Relaxed surfaces of AgSbTe (Pnma)

Miller indices refer to the conventional cell with roughly a = 13.8 Å, b = 4.5 Å, c = 6.6 Å. A slab's termination, or an adsorbate's site, needn't be the most stable one. Unless it was free, the lattice is the bulk crystal's, which may come from another functional.

A (210) slab (12 Ag, 12 Sb and 12 Te atoms), relaxed in r2SCAN with the first 16 atoms held:
36
Lattice="6.5296 0 0 0 16.2279 0 0 0 25.2712" pbc="T T F"
Sb 2.377 8.103 10.525
Sb 0.887 16.217 10.525
Ag 6.045 4.705 10.973
Ag 3.75 12.819 10.973
Ag 2.78 1.671 11.669
Ag 0.485 9.785 11.669
Sb 4.152 6.387 12.117
Sb 5.642 14.501 12.117
Te 1.07 3.5 12.913
Te 2.195 11.614 12.913
Te 4.334 0.309 13.502
Te 5.46 8.423 13.502
Sb 2.377 5.536 14.298
Sb 0.887 13.65 14.298
Ag 6.045 2.139 14.747
Ag 3.75 10.253 14.747
Sb 6.005 0.898 8.253
Sb 3.789 9.012 8.253
Ag 5.944 7.523 8.512
Ag 3.85 15.637 8.512
Ag 4.196 5.445 8.859
Ag 5.598 13.559 8.859
Te 1.407 5.865 9.098
Te 1.858 13.979 9.098
Te 4.379 2.775 9.611
Te 5.415 10.888 9.611
Ag 0.539 7.379 15.521
Ag 2.726 15.493 15.521
Sb 4.038 3.749 15.852
Sb 5.757 11.863 15.852
Te 0.944 1.037 16.863
Te 2.32 9.151 16.863
Te 6.022 5.313 17.21
Te 3.773 13.427 17.21
Sb 1.774 3.489 17.785
Sb 1.491 11.603 17.785
